Relaxed structures from a DFT study of an ordered monolayer of the aminosilane C22H49NSi (O-H* + R-SiMe2(NMe2) → O-SiMe2R* + HNMe2, R = octadecyl) on hydroxylated α-Al2O3(0001), with 15.3 bridging OH per nm²

They can include metastable forms, forms that only their symmetry keeps from distorting, and reference structures, such as a clean host or a free molecule. Many lattices were held, and may come from another functional. Learned potentials proposed many of the starting structures, and made any amorphous part.

A free molecule (22 C, 49 H, 1 N and 1 Si atoms), relaxed in rev-vdW-DF2:
73
pbc="F F F"
C -1.403 1.212 -11.086
N -0.675 0.008 -10.72
C -1.406 -1.197 -11.076
Si 0.423 0.011 -9.362
C 1.503 -1.525 -9.469
C 1.494 1.553 -9.468
C -0.5 0.008 -7.709
C 0.379 0.011 -6.45
C -0.425 0.01 -5.147
C 0.438 0.012 -3.886
C -0.383 0.011 -2.596
C 0.465 0.012 -1.324
C -0.369 0.01 -0.044
C 0.466 0.008 1.236
C -0.379 0.004 2.51
C 0.448 0.001 3.796
C -0.403 -0.002 5.066
C 0.42 -0.007 6.353
C -0.433 -0.012 7.622
C 0.39 -0.016 8.91
C -0.463 -0.02 10.179
C 0.36 -0.024 11.466
C -0.49 -0.028 12.737
C 0.347 -0.032 14.015
H -1.588 1.236 -12.176
H -2.394 1.282 -10.585
H -0.827 2.111 -10.826
H -1.6 -1.224 -12.165
H -2.392 -1.266 -10.566
H -0.827 -2.096 -10.82
H 1.955 -1.621 -10.469
H 2.323 -1.461 -8.736
H 0.947 -2.451 -9.255
H 2.314 1.494 -8.735
H 0.932 2.475 -9.251
H 1.945 1.656 -10.468
H -1.168 -0.876 -7.69
H -1.174 0.888 -7.69
H 1.043 0.896 -6.459
H 1.048 -0.87 -6.458
H -1.09 -0.874 -5.135
H -1.093 0.893 -5.136
H 1.104 -0.871 -3.896
H 1.102 0.897 -3.897
H -1.05 0.894 -2.589
H -1.048 -0.872 -2.589
H 1.13 0.896 -1.327
H 1.132 -0.872 -1.328
H -1.036 0.893 -0.043
H -1.036 -0.873 -0.045
H 1.132 -0.875 1.237
H 1.131 0.892 1.241
H -1.046 0.888 2.508
H -1.045 -0.879 2.503
H 1.114 0.885 3.804
H 1.114 -0.882 3.8
H -1.07 -0.885 5.055
H -1.068 0.882 5.061
H 1.087 0.876 6.364
H 1.086 -0.891 6.358
H -1.098 -0.896 7.61
H -1.099 0.871 7.616
H 1.055 0.868 8.921
H 1.056 -0.899 8.915
H -1.129 -0.904 10.168
H -1.13 0.863 10.174
H 1.026 -0.908 11.472
H 1.026 0.859 11.477
H -1.155 0.855 12.731
H -1.156 -0.91 12.725
H 0.997 -0.921 14.058
H -0.284 -0.035 14.916
H 0.998 0.856 14.064

A free molecule (22 C, 49 H, 1 N and 1 Si atoms), relaxed in rev-vdW-DF2:
73
pbc="F F F"
C -0.106 -0.486 -11.969
N -0.652 -0.286 -10.636
C -1.999 0.259 -10.685
Si 0.406 0.066 -9.292
C 1.078 1.83 -9.349
C 1.856 -1.131 -9.352
C -0.567 -0.171 -7.692
C 0.273 -0.005 -6.416
C -0.531 -0.19 -5.127
C 0.302 -0.006 -3.859
C -0.498 -0.193 -2.57
C 0.333 0.007 -1.302
C -0.469 -0.175 -0.014
C 0.358 0.029 1.255
C -0.447 -0.152 2.541
C 0.374 0.057 3.813
C -0.436 -0.128 5.096
C 0.379 0.081 6.372
C -0.436 -0.107 7.651
C 0.376 0.1 8.93
C -0.443 -0.087 10.207
C 0.366 0.117 11.487
C -0.454 -0.07 12.764
C 0.366 0.136 14.037
H -0.742 -1.183 -12.547
H -0.044 0.459 -12.553
H 0.902 -0.92 -11.919
H -2.67 -0.421 -11.243
H -2.412 0.378 -9.674
H -2.043 1.248 -11.193
H 1.778 2.029 -8.521
H 1.621 2.015 -10.29
H 0.264 2.57 -9.283
H 1.509 -2.176 -9.379
H 2.505 -0.964 -10.225
H 2.485 -1.005 -8.456
H -1.406 0.548 -7.661
H -1.028 -1.176 -7.709
H 1.11 -0.728 -6.418
H 0.739 0.998 -6.401
H -0.986 -1.199 -5.126
H -1.375 0.525 -5.12
H 0.754 1.004 -3.864
H 1.148 -0.718 -3.87
H -1.349 0.514 -2.563
H -0.943 -1.206 -2.559
H 1.183 -0.701 -1.307
H 0.779 1.019 -1.315
H -1.321 0.531 -0.012
H -0.913 -1.189 0
H 0.802 1.043 1.242
H 1.21 -0.677 1.254
H -0.889 -1.167 2.555
H -1.302 0.551 2.539
H 0.813 1.072 3.802
H 1.229 -0.645 3.817
H -0.875 -1.144 5.107
H -1.292 0.573 5.091
H 0.817 1.097 6.364
H 1.236 -0.62 6.378
H -1.292 0.594 7.645
H -0.874 -1.123 7.658
H 1.231 -0.603 8.938
H 0.816 1.115 8.923
H -1.297 0.616 10.198
H -0.884 -1.102 10.212
H 1.22 -0.586 11.497
H 0.807 1.132 11.483
H -0.894 -1.084 12.766
H -1.307 0.633 12.753
H 1.206 -0.575 14.085
H -0.244 -0.004 14.942
H 0.79 1.153 14.073

A free molecule (22 C, 49 H, 1 N and 1 Si atoms), relaxed in rev-vdW-DF2:
73
pbc="F F F"
C -1.544 1.82 -9.503
N -1.339 0.383 -9.574
C -2.52 -0.358 -9.17
Si 0.283 -0.255 -9.485
C 0.204 -2.125 -9.655
C 1.305 0.464 -10.891
C 1.115 0.207 -7.849
C 0.333 -0.231 -6.602
C 0.978 0.207 -5.285
C 0.198 -0.231 -4.046
C 0.84 0.219 -2.733
C 0.064 -0.22 -1.491
C 0.709 0.232 -0.18
C -0.063 -0.207 1.064
C 0.586 0.243 2.373
C -0.184 -0.196 3.618
C 0.467 0.252 4.927
C -0.299 -0.192 6.173
C 0.355 0.254 7.48
C -0.406 -0.194 8.728
C 0.251 0.251 10.035
C -0.51 -0.196 11.283
C 0.147 0.247 12.59
C -0.623 -0.207 13.829
H -0.652 2.361 -9.855
H -1.767 2.169 -8.47
H -2.394 2.126 -10.142
H -2.828 -0.135 -8.124
H -2.351 -1.441 -9.248
H -3.379 -0.103 -9.822
H 1.229 -2.531 -9.684
H -0.299 -2.424 -10.589
H -0.316 -2.612 -8.815
H 2.338 0.081 -10.851
H 0.877 0.192 -11.868
H 1.365 1.563 -10.844
H 1.251 1.306 -7.829
H 2.138 -0.217 -7.822
H 0.222 -1.332 -6.596
H -0.695 0.175 -6.649
H 1.08 1.309 -5.284
H 2.008 -0.195 -5.234
H -0.833 0.165 -4.103
H 0.102 -1.334 -4.046
H 1.872 -0.175 -2.677
H 0.935 1.321 -2.733
H -0.031 -1.323 -1.49
H -0.968 0.175 -1.546
H 0.803 1.334 -0.181
H 1.741 -0.163 -0.127
H -0.16 -1.31 1.065
H -1.095 0.189 1.013
H 0.681 1.346 2.373
H 1.618 -0.154 2.424
H -0.281 -1.298 3.617
H -1.216 0.201 3.569
H 1.5 -0.143 4.974
H 0.562 1.354 4.929
H -1.332 0.204 6.127
H -0.393 -1.294 6.17
H 0.447 1.358 7.485
H 1.389 -0.138 7.523
H -0.499 -1.297 8.723
H -1.439 0.199 8.686
H 0.345 1.353 10.039
H 1.284 -0.143 10.076
H -1.543 0.198 11.244
H -0.604 -1.299 11.28
H 1.179 -0.147 12.629
H 0.24 1.349 12.594
H -0.131 0.122 14.757
H -0.702 -1.306 13.864
H -1.648 0.199 13.829

A free molecule (22 C, 49 H, 1 N and 1 Si atoms), relaxed in rev-vdW-DF2:
73
pbc="F F F"
C 1.72 -0.236 -11.203
N 1.128 -0.581 -9.92
C 2.128 -1.013 -8.959
Si -0.366 0.187 -9.441
C -1.679 -0.213 -10.727
C -0.195 2.065 -9.337
C -0.899 -0.496 -7.763
C -0.313 0.184 -6.516
C -0.78 -0.451 -5.205
C -0.205 0.222 -3.959
C -0.693 -0.402 -2.652
C -0.101 0.251 -1.402
C -0.601 -0.37 -0.098
C 0.003 0.268 1.153
C -0.499 -0.353 2.457
C 0.114 0.276 3.708
C -0.385 -0.346 5.012
C 0.231 0.284 6.261
C -0.263 -0.338 7.567
C 0.351 0.297 8.814
C -0.142 -0.322 10.122
C 0.47 0.32 11.367
C -0.023 -0.295 12.677
C 0.596 0.358 13.913
H 2.254 -1.107 -11.63
H 2.454 0.596 -11.128
H 0.945 0.063 -11.925
H 2.854 -0.212 -8.697
H 2.711 -1.858 -9.372
H 1.655 -1.36 -8.03
H -1.842 -1.3 -10.798
H -2.637 0.258 -10.453
H -1.412 0.153 -11.731
H -1.139 2.539 -9.017
H 0.071 2.493 -10.317
H 0.587 2.363 -8.62
H -0.686 -1.582 -7.741
H -2.003 -0.418 -7.725
H -0.59 1.254 -6.515
H 0.793 0.164 -6.549
H -0.505 -1.523 -5.203
H -1.885 -0.421 -5.163
H -0.465 1.297 -3.971
H 0.901 0.176 -3.997
H -0.448 -1.481 -2.649
H -1.797 -0.34 -2.609
H -0.338 1.332 -1.407
H 1.002 0.18 -1.442
H -0.376 -1.453 -0.1
H -1.704 -0.287 -0.054
H -0.218 1.352 1.155
H 1.106 0.182 1.109
H -1.601 -0.262 2.504
H -0.283 -1.438 2.451
H -0.103 1.361 3.714
H 1.216 0.186 3.659
H -0.169 -1.431 5.005
H -1.487 -0.255 5.062
H 1.333 0.195 6.209
H 0.013 1.369 6.268
H -0.043 -1.422 7.562
H -1.365 -0.251 7.619
H 0.131 1.381 8.817
H 1.453 0.211 8.762
H 0.083 -1.405 10.121
H -1.244 -0.239 10.172
H 1.572 0.237 11.318
H 0.246 1.404 11.367
H -1.124 -0.212 12.725
H 0.202 -1.377 12.677
H 1.694 0.264 13.902
H 0.357 1.433 13.953
H 0.23 -0.102 14.843

A slab (21 Al, 40 C, 93 H, 36 O and 2 Si atoms), relaxed in rev-vdW-DF2 with the first 15 atoms held:
192
Lattice="2.6948 7.7793 0 -5.3896 6.2234 0 0 0 54" pbc="T T F"
Al -0.897 4.668 1
Al -5.389 6.224 1
Al -1.796 9.335 1
O -0.621 3.009 1.137
O -2.472 5.258 1.137
O 0.401 5.737 1.137
O -4.091 7.293 1.137
O -1.519 7.677 1.137
O 1.121 8.369 1.137
O -3.37 9.925 1.137
O -0.498 10.404 1.137
O -2.417 12.344 1.137
Al 0.899 2.594 2.002
Al -3.592 4.149 2.002
Al 0.001 7.261 2.002
Al -1.795 2.077 2.299
Al 1.796 5.188 2.302
Al -2.695 6.742 2.299
O -0.222 1.629 3.307
O -2.191 3.668 3.292
O 0.612 4.045 3.306
O -3.878 5.598 3.305
O -1.113 6.289 3.3
O 1.404 6.782 3.3
O -3.093 8.337 3.285
O -0.274 8.713 3.293
O -2.013 10.96 3.303
Al 0 0.006 4.193
Al -0.903 4.67 4.187
Al -1.792 9.329 4.163
Al 0.892 2.601 4.642
Al 0.011 7.257 4.639
Al -0.904 11.923 4.641
O -0.635 3.234 5.537
O -2.285 5.13 5.497
O 0.234 5.635 5.517
O -4.277 7.189 5.49
O -1.524 7.905 5.467
O 1.313 8.243 5.525
O -3.178 9.814 5.489
O -0.651 10.301 5.502
O -2.433 12.568 5.53
Al -2.695 6.749 6.387
Al -1.773 2.062 6.464
Al -3.576 11.401 6.456
Al -1.799 9.353 6.738
Al -0.928 4.674 6.797
Al 2.683 7.78 6.814
O 0.652 4.253 7.6
O -3.814 5.754 7.571
O -1.309 6.262 7.577
H -0.565 6.909 7.582
O -0.25 8.847 7.571
O -2.162 10.888 7.617
H -1.448 11.567 7.626
O -0.385 1.553 7.674
H 0.376 2.18 7.686
O -2.952 8.251 7.655
O -1.972 3.574 7.881
O 1.678 6.727 7.926
H 0.868 4.317 8.542
H -3.649 5.945 8.507
H -2.576 7.935 8.496
H -0.114 9.064 8.507
Si -1.968 3.528 9.559
H -0.603 5.779 9.596
Si 1.61 6.641 9.598
H -0.801 7.49 9.743
H -3.267 10.324 9.733
H -2.442 6.012 9.781
H 0.411 2.676 9.924
H -1.272 9.774 9.867
C -0.183 6.655 10.078
H 0.247 8.974 10.215
H -3.796 5.007 10.327
C -2.712 5.087 10.297
H -4.679 6.779 10.325
C -0.293 9.915 10.345
C -3.117 11.253 10.29
C -0.312 3.33 10.426
H -2.042 11.368 10.373
H 0.144 4.297 10.621
C 2.478 7.918 10.745
H 1.819 8.784 10.81
H -0.317 6.548 11.161
H -2.367 5.199 11.339
H -3.497 11.111 11.312
H -0.511 2.898 11.422
C -0.485 10.084 11.873
H -1.254 8.078 12.106
H -2.501 9.316 12.06
H -0.801 11.109 12.13
H -1.91 12.852 12.228
C -2.644 13.675 12.207
H 0.988 6.231 12.386
H 0.488 9.943 12.383
C -1.494 9.095 12.459
H -4.855 6.733 12.75
C 1.504 6.996 12.981
H 0.791 7.832 13.068
H 0.668 4.549 13.878
H -2.399 7.092 13.853
C -1.549 9.064 13.987
H -3.574 8.347 14.245
C 1.724 6.364 14.364
H -0.543 8.836 14.393
H -1.82 10.059 14.388
H -2.683 12.078 14.399
H -0.372 5.837 14.492
C -2.543 8.006 14.465
C 0.609 5.346 14.649
H 1.752 7.136 15.156
H -0.29 2.833 15.403
H -3.276 5.664 15.527
C -2.441 7.606 15.935
H -1.445 4.048 15.963
C 0.623 4.694 16.031
H -4.458 6.852 16.074
C -0.451 3.609 16.179
H -1.409 7.271 16.157
H -3.77 10.478 16.226
C -3.429 6.486 16.255
H -2.627 8.48 16.59
H 0.474 5.468 16.81
H 1.355 8.842 16.92
H -1.457 11.769 17.104
H 0.166 10.024 17.48
C -0.477 2.947 17.558
C -1.522 1.835 17.694
C -3.341 5.911 17.665
H -2.666 12.922 17.672
H 0.525 2.534 17.785
H -2.312 5.548 17.858
C -1.642 12.55 17.869
H -0.666 3.719 18.33
H -3.528 6.709 18.411
H 0.351 7.049 18.471
H -2.409 10.003 18.653
H -0.859 8.211 19.027
C 1.177 8.957 19.077
C 0.159 7.827 19.237
H -3.624 11.16 19.208
H -0.504 0.789 19.292
C -1.597 11.916 19.256
C -2.605 10.78 19.42
H -0.576 11.54 19.461
H 0.984 9.731 19.847
H -0.628 5.267 20.05
H -1.793 12.692 20.022
H -3.404 8.232 20.208
H -1.841 6.43 20.595
C 0.188 7.186 20.627
H 0.776 3.178 20.743
C -0.822 6.053 20.807
H 1.208 6.807 20.833
C -2.582 10.14 20.806
C -3.601 9.015 20.968
H -1.566 9.754 21.018
H -0.001 7.967 21.39
H -1.594 3.505 21.597
H -2.774 10.919 21.569
H -4.402 6.478 21.711
H -2.821 4.656 22.135
H -0.238 1.409 22.241
C -0.796 5.42 22.201
C -1.803 4.281 22.36
H 0.223 5.044 22.416
C -3.601 8.376 22.357
C -4.62 7.244 22.482
H -2.588 7.991 22.587
H -0.998 6.2 22.963
H -3.811 9.152 23.12
H 0.14 9.497 23.096
H -2.725 12.466 23.148
H -1.113 10.621 23.623
C -1.799 3.632 23.745
H 1.416 7.371 23.675
C -4.651 6.573 23.855
C 2.42 6.985 23.931
C -0.098 10.255 23.866
H -0.78 3.266 23.978
H -3.642 6.188 24.101
H -2.029 4.397 24.512
H -4.886 7.328 24.63
C -0.104 9.598 25.245
H 1.653 5.464 25.302
H -0.816 8.758 25.29
C -3.015 12.52 25.294
H 0.894 9.207 25.503
H -2.028 12.111 25.564
H -0.388 10.319 26.028
H 2.08 7.003 26.087

A slab (21 Al, 40 C, 93 H, 36 O and 2 Si atoms), relaxed in rev-vdW-DF2 with the first 15 atoms held:
192
Lattice="2.6948 7.7793 0 -5.3896 6.2234 0 0 0 54" pbc="T T F"
Al -0.897 4.668 1
Al -5.389 6.224 1
Al -1.796 9.335 1
O -0.621 3.009 1.137
O -2.472 5.258 1.137
O 0.401 5.737 1.137
O -4.091 7.293 1.137
O -1.519 7.677 1.137
O 1.121 8.369 1.137
O -3.37 9.925 1.137
O -0.498 10.404 1.137
O -2.417 12.344 1.137
Al 0.899 2.594 2.002
Al -3.592 4.149 2.002
Al 0.001 7.261 2.002
Al -1.794 2.077 2.301
Al 1.796 5.188 2.302
Al -2.694 6.741 2.3
O -0.221 1.627 3.308
O -2.19 3.672 3.296
O 0.611 4.044 3.305
O -3.875 5.598 3.307
O -1.114 6.29 3.302
O 1.403 6.783 3.298
O -3.093 8.334 3.283
O -0.276 8.714 3.294
O -2.012 10.961 3.301
Al 0.002 0.005 4.192
Al -0.9 4.67 4.194
Al -1.795 9.33 4.16
Al 0.891 2.592 4.641
Al -3.592 4.147 4.643
Al 0.009 7.264 4.637
O -0.631 3.236 5.541
O -2.281 5.132 5.517
O 0.229 5.638 5.509
O -4.272 7.185 5.496
O -1.522 7.906 5.475
O 1.311 8.25 5.525
O -3.178 9.808 5.473
O -0.648 10.307 5.505
O -2.44 12.571 5.518
Al -2.686 6.747 6.409
Al -3.59 11.395 6.423
Al -1.766 2.071 6.475
Al -1.804 9.358 6.731
Al -0.912 4.681 6.818
Al 2.675 7.775 6.804
O 0.671 4.225 7.585
O -3.821 5.733 7.576
O -1.273 6.272 7.616
H -0.525 6.912 7.589
O -0.256 8.882 7.581
O -2.191 10.908 7.572
H -1.476 11.585 7.584
O -0.382 1.54 7.68
H 0.369 2.179 7.711
O -2.942 8.245 7.661
O -1.908 3.583 7.917
O 1.61 6.722 7.896
H 0.902 4.369 8.516
H -3.705 5.941 8.517
H -2.549 7.942 8.5
H -0.125 9.084 8.52
Si -2.009 3.619 9.595
Si 1.584 6.748 9.567
H -2.477 6.152 9.71
H -1.315 9.743 9.725
H -1.7 11.418 9.658
H -3.371 10.438 9.84
H -4.684 6.941 9.942
H -0.826 7.474 9.856
C -0.979 10.722 10.074
H 0.321 8.738 10.215
C -1.96 5.364 10.258
H -0.919 5.669 10.282
H 0.273 2.766 10.391
C 1.507 5.033 10.362
C -5.031 6.012 10.412
C 0.129 7.672 10.357
H 0.481 4.731 10.55
H -4.2 5.321 10.528
C -0.752 2.78 10.788
H -1.018 1.725 10.857
H -1.081 10.731 11.165
H -2.319 5.373 11.297
H -5.346 6.267 11.439
H -3.401 11.333 11.353
C -0.003 7.45 11.882
H 0.097 6.382 12.147
H -2.161 7.373 12.077
H -1.497 8.999 12.096
C -0.72 3.317 12.254
H -0.314 4.341 12.29
H -2.789 3.896 12.394
H 0.837 7.955 12.397
C -1.318 7.975 12.464
H 0.002 2.697 12.823
C -2.065 3.322 12.99
H 0.226 10.077 13.041
H -3.718 5.286 13.916
H -2.893 9.521 13.855
C -1.375 8.004 13.993
H -3.522 7.923 14.252
C -2.094 3.953 14.39
H -1.252 6.985 14.407
H -0.524 8.596 14.387
H -1.354 4.774 14.454
C -2.689 8.621 14.47
H -1.549 11.485 14.501
C -3.498 4.508 14.676
H -1.804 3.218 15.164
H -5.225 6.534 15.446
H 1.168 4.321 15.532
C -2.742 9.034 15.939
H 2.198 6.543 15.985
H 0.493 2.785 16.074
C -3.722 5.103 16.065
H -1.902 9.722 16.16
C -2.413 13.521 16.213
H -2.943 5.861 16.275
C -4.068 9.72 16.258
H -2.598 8.154 16.597
H -3.596 4.316 16.834
H 1.238 9.351 16.971
H -0.257 5.565 17.119
H 0.549 7.819 17.521
C 0.021 0.115 17.597
H -0.969 4.048 17.671
C 1.192 4.061 17.67
C 1.344 8.559 17.74
H -4.579 7.079 17.832
C -0.149 4.763 17.877
H -3.37 10.994 17.867
H -4.084 9.47 18.413
H -2.576 13.322 18.362
H -0.347 10.649 18.533
H -1.782 6.858 18.677
H -1.054 9.124 19.078
C 1.114 9.164 19.127
H -2.503 5.338 19.216
H -0.776 2.113 19.346
C -0.34 5.358 19.269
C -0.244 9.849 19.293
C -1.689 6.056 19.437
H 0.478 6.074 19.483
H 1.215 8.368 19.892
H -0.246 4.556 20.028
H -1.895 11.953 20.118
H -3.346 8.144 20.241
H -2.614 10.428 20.645
C -0.449 10.447 20.686
H -4.062 6.616 20.762
C -1.9 6.649 20.828
H -2.328 3.386 20.898
C -1.798 11.142 20.868
C -3.253 7.336 20.994
H -1.089 7.369 21.05
H -0.348 9.645 21.444
H -1.804 5.844 21.584
H 1.956 7.014 21.667
H 0.489 3.196 21.752
H 1.219 5.496 22.19
H -0.253 1.68 22.271
C -2.007 11.729 22.266
C 2.034 6.209 22.425
C -3.482 7.921 22.387
C 0.555 2.397 22.518
H -3.886 4.663 22.492
H -2.671 8.637 22.626
H -1.921 10.922 23.021
H -3.407 7.114 23.143
H -1.088 4.51 23.205
H 0.419 8.333 23.164
H -1.864 3.01 23.715
H -0.36 6.835 23.679
C 1.799 6.806 23.813
C 0.29 3.003 23.895
C 0.459 7.535 23.93
C -1.058 3.72 23.979
H 1.1 3.714 24.147
H -2.769 13.731 24.056
H 1.85 6.003 24.574
H 0.335 2.207 24.664
C -1.342 4.334 25.348
C 0.213 8.141 25.31
H -2.306 4.868 25.361
H -0.749 8.677 25.351
H -0.556 5.055 25.629
H 1.007 8.857 25.576
H -1.378 3.561 26.132
H 0.196 7.362 26.09

A slab (21 Al, 40 C, 93 H, 36 O and 2 Si atoms), relaxed in rev-vdW-DF2 with the first 15 atoms held:
192
Lattice="2.6948 7.7793 0 -5.3896 6.2234 0 0 0 54" pbc="T T F"
Al -0.897 4.668 1
Al -5.389 6.224 1
Al -1.796 9.335 1
O -0.621 3.009 1.137
O -2.472 5.258 1.137
O 0.401 5.737 1.137
O -4.091 7.293 1.137
O -1.519 7.677 1.137
O 1.121 8.369 1.137
O -3.37 9.925 1.137
O -0.498 10.404 1.137
O -2.417 12.344 1.137
Al 0.899 2.594 2.002
Al -3.592 4.149 2.002
Al 0.001 7.261 2.002
Al -1.795 2.077 2.3
Al 1.797 5.189 2.301
Al -2.695 6.741 2.3
O -0.225 1.624 3.312
O -2.192 3.67 3.292
O 0.615 4.046 3.298
O -3.881 5.596 3.31
O -1.114 6.295 3.294
O 1.405 6.789 3.305
O -3.092 8.331 3.281
O -0.273 8.717 3.3
O -2.015 10.961 3.31
Al 0.001 0.006 4.214
Al -0.902 4.675 4.174
Al -1.793 9.325 4.172
Al 0.885 2.575 4.628
Al -3.592 4.152 4.645
Al 0.012 7.28 4.64
O -0.62 3.255 5.514
O -2.282 5.151 5.492
O 0.236 5.648 5.489
O -4.273 7.178 5.491
O -1.512 7.906 5.485
O -3.172 9.772 5.459
O -0.656 10.316 5.517
O -2.457 12.575 5.539
O 1.301 8.252 5.568
Al -3.578 11.324 6.319
Al -2.695 6.757 6.407
Al -1.761 2.126 6.502
Al -0.913 4.695 6.779
Al -1.756 9.349 6.778
Al 2.65 7.788 6.866
O -0.332 1.612 7.64
O 0.677 4.318 7.572
O -3.837 5.742 7.583
O -1.292 6.259 7.606
H -0.461 6.772 7.614
O -2.231 10.935 7.56
H -1.507 11.602 7.583
H 0.442 2.219 7.658
O -2.931 8.253 7.658
O -0.225 9.018 7.683
O -1.947 3.613 7.805
H 0.257 8.238 8.039
O 1.535 6.945 8.13
H 0.934 4.518 8.487
H -3.669 5.878 8.53
H -2.582 7.967 8.522
Si -2.003 3.578 9.484
H -1.683 11.404 9.73
H -2.588 6.081 9.762
Si 1.605 6.821 9.809
H -1.22 9.719 9.817
H 0.353 2.864 9.876
H -3.36 10.494 9.879
H -0.925 5.701 10.035
H -0.799 7.565 10.045
C -0.926 10.726 10.117
C -1.93 5.313 10.173
H -4.449 6.82 10.235
H -0.775 1.645 10.301
C -0.599 2.713 10.403
C 1.527 5.058 10.453
H 0.494 4.771 10.617
C 0.12 7.66 10.644
C -4.98 5.988 10.714
H 0.315 8.735 10.67
H -4.264 5.206 10.976
H -0.939 10.806 11.217
H -2.139 5.267 11.253
H -3.383 11.289 11.448
H 0.017 0.159 11.668
C -0.44 3.084 11.904
H -0.617 4.16 12.057
C -0.158 7.219 12.097
H 0.615 2.931 12.199
H -0.245 6.125 12.186
H -2.319 7.325 12.285
H -1.528 8.895 12.254
H 0.42 9.814 12.449
H 0.701 7.494 12.734
C -1.43 7.871 12.661
C -1.325 2.336 12.913
H -0.821 1.398 13.206
H -2.889 4.737 13.329
H -1.078 11.06 13.818
H -2.978 9.514 14.026
C -2.945 3.956 14.114
C -1.643 3.15 14.178
C -1.489 7.964 14.187
H -0.8 3.827 14.409
H -3.637 7.935 14.454
H -0.625 8.555 14.546
H -1.38 6.959 14.64
C -2.789 8.62 14.655
H -4.817 5.981 14.785
H -1.723 2.467 15.044
H -2.742 12.203 15.355
C -3.28 4.598 15.461
C -1.984 12.984 15.564
H 0.994 4.253 15.735
H -2.526 5.371 15.702
C -2.825 9.057 16.121
H 0.422 2.692 16.322
H -3.176 3.828 16.252
H -2.015 9.788 16.308
H 1.522 8.666 16.368
C -4.178 9.676 16.471
H -2.616 8.194 16.785
C -4.932 5.81 16.946
H 1.001 7.11 17.023
H -4.194 6.615 17.128
C 1.745 7.92 17.155
H -0.518 5.391 17.312
H -2.032 12.82 17.718
C 1.077 4.042 17.873
H -1.077 3.85 17.963
H -0.04 9.904 17.977
H -3.542 11.045 18.028
C -0.313 4.639 18.102
C 1.566 8.564 18.53
H -0.587 8.358 18.632
H -4.113 9.485 18.633
H -0.37 1.582 18.66
C 0.175 9.151 18.761
H -2.103 6.619 18.871
H 1.785 7.815 19.317
H -2.656 5.079 19.533
C -0.502 5.29 19.47
H 0.255 6.087 19.608
H -1.588 11.145 19.588
C -1.899 5.876 19.669
C 0.011 9.795 20.137
H -2.142 9.596 20.227
H -1.92 2.807 20.267
H -0.3 4.545 20.265
H -3.705 7.852 20.445
C -1.379 10.386 20.368
H 0.225 9.042 20.922
C -2.094 6.534 21.034
H -4.243 6.303 21.095
C -3.494 7.106 21.237
H -1.344 7.337 21.167
H -3.156 12.367 21.205
C -1.554 11.018 21.748
H -1.883 5.792 21.83
H -3.705 10.809 21.826
H -3.489 4.032 21.888
H 0.078 2.831 21.981
C -2.946 11.601 21.978
H -1.341 10.259 22.526
H -0.459 1.274 22.612
C -3.704 7.754 22.606
C 0.274 2.087 22.779
H 0.656 7.335 22.804
H -2.963 8.564 22.75
H 0.108 5.774 23.412
H -3.498 7.01 23.401
C -3.133 12.219 23.363
H -1.589 4.012 23.455
H -2.378 13.014 23.519
C 0.856 6.571 23.579
C 0.006 2.731 24.139
H 0.563 10.228 24.062
H -2.928 11.452 24.137
C -1.419 3.271 24.259
H 0.73 3.552 24.311
H 0.193 1.991 24.941
C 0.659 7.18 24.966
H -0.363 7.571 25.098
H 1.361 8.012 25.137
C -1.728 3.904 25.614
H -2.761 4.285 25.653
H -1.051 4.748 25.824
H 0.837 6.431 25.756
H -1.611 3.172 26.43
